Relaxed structures: In0.5Al0.0625Ga0.4375As/Al0.75Ga0.25As0.5Sb0.5 on InP(001)

Each layer is strained to the substrate's lattice, and an alloy is one quasirandom cell.

A superlattice of the two layers (Al19As36Ga15In14Sb12), relaxed in r2SCAN:
96
Lattice="8.3226 0 0 0 8.3226 0 0 0 35.2949" pbc="T T T"
Ga 4.142 4.256 0.628
In 0.014 4.188 0.742
In 4.117 8.237 0.709
In 0.053 8.296 0.792
As 6.104 4.188 2.101
As 2.214 4.269 2.183
As 6.224 8.319 2.239
As 2.11 8.218 2.372
In 2.141 2.135 3.731
In 6.174 2.132 3.721
Ga 2.131 6.188 3.733
In 6.207 6.208 3.749
As 0.114 6.128 5.134
As 8.318 2.196 5.217
As 4.057 6.235 5.259
As 4.159 2.083 5.375
Ga 0.039 4.189 6.626
In 0.034 8.298 6.626
Ga 4.134 4.192 6.655
Ga 4.122 8.288 6.663
As 6.25 4.268 7.939
As 2.084 4.162 8.046
As 6.138 8.219 8.049
As 2.18 0.006 8.154
Ga 2.116 6.208 9.447
Al 6.21 6.204 9.432
Ga 2.12 2.122 9.463
In 6.208 2.121 9.451
As 8.319 6.233 10.714
As 0.109 2.084 10.84
As 4.165 6.126 10.847
As 4.055 2.197 10.965
In 0.036 8.275 12.332
In 4.136 8.288 12.348
In 0.038 4.203 12.355
Ga 4.114 4.203 12.391
As 6.152 4.16 13.769
As 6.254 0.007 13.852
As 2.162 4.274 13.902
As 2.079 8.205 13.938
In 2.08 2.074 15.354
In 6.24 2.107 15.388
Ga 2.101 6.245 15.385
In 6.23 6.221 15.369
As 0.102 6.236 16.836
As 4.143 2.064 16.938
As 4.066 6.246 16.86
As 0.016 2.078 16.961
Al 0.108 4.195 18.226
Al 4.062 4.169 18.204
Al 0.021 8.28 18.254
Ga 4.14 8.301 18.256
As 2.087 8.298 19.642
As 6.233 8.274 19.61
As 2.099 4.187 19.664
Sb 6.232 4.19 19.686
Al 2.088 2.074 20.954
Ga 6.238 1.946 21.057
Al 2.162 6.252 21.054
Al 6.139 6.372 21.17
Sb 0.033 2.029 22.582
Sb 4.135 2.049 22.59
Sb 0.027 6.287 22.601
As 4.114 6.291 22.563
Ga 4.159 4.282 23.994
Al 8.314 4.154 24.107
Ga 4.064 8.217 24.104
Al 0.129 8.32 24.238
Sb 2.119 4.184 25.631
Sb 6.194 4.202 25.64
As 2.134 8.277 25.64
Sb 6.207 8.289 25.629
Al 2.195 1.954 27.052
Al 6.101 2.074 27.169
Al 2.093 6.349 27.162
Al 6.238 6.257 27.278
Sb 0.026 2.044 28.571
As 4.106 2.04 28.582
As 0.039 6.297 28.581
As 4.128 6.276 28.573
Al 4.05 4.163 29.872
Al 0.127 4.281 29.976
Ga 4.154 8.314 29.998
Al 0.001 8.22 30.123
As 2.128 4.206 31.391
Sb 6.212 4.181 31.371
As 2.13 8.284 31.428
As 6.185 8.285 31.435
Al 2.103 2.093 32.696
Ga 6.22 1.998 32.832
Al 2.215 6.234 32.836
Al 6.082 6.316 32.917
Sb 0.041 2.057 34.297
Sb 0.008 6.266 34.254
Sb 4.119 2.143 34.371
As 4.127 6.182 34.384
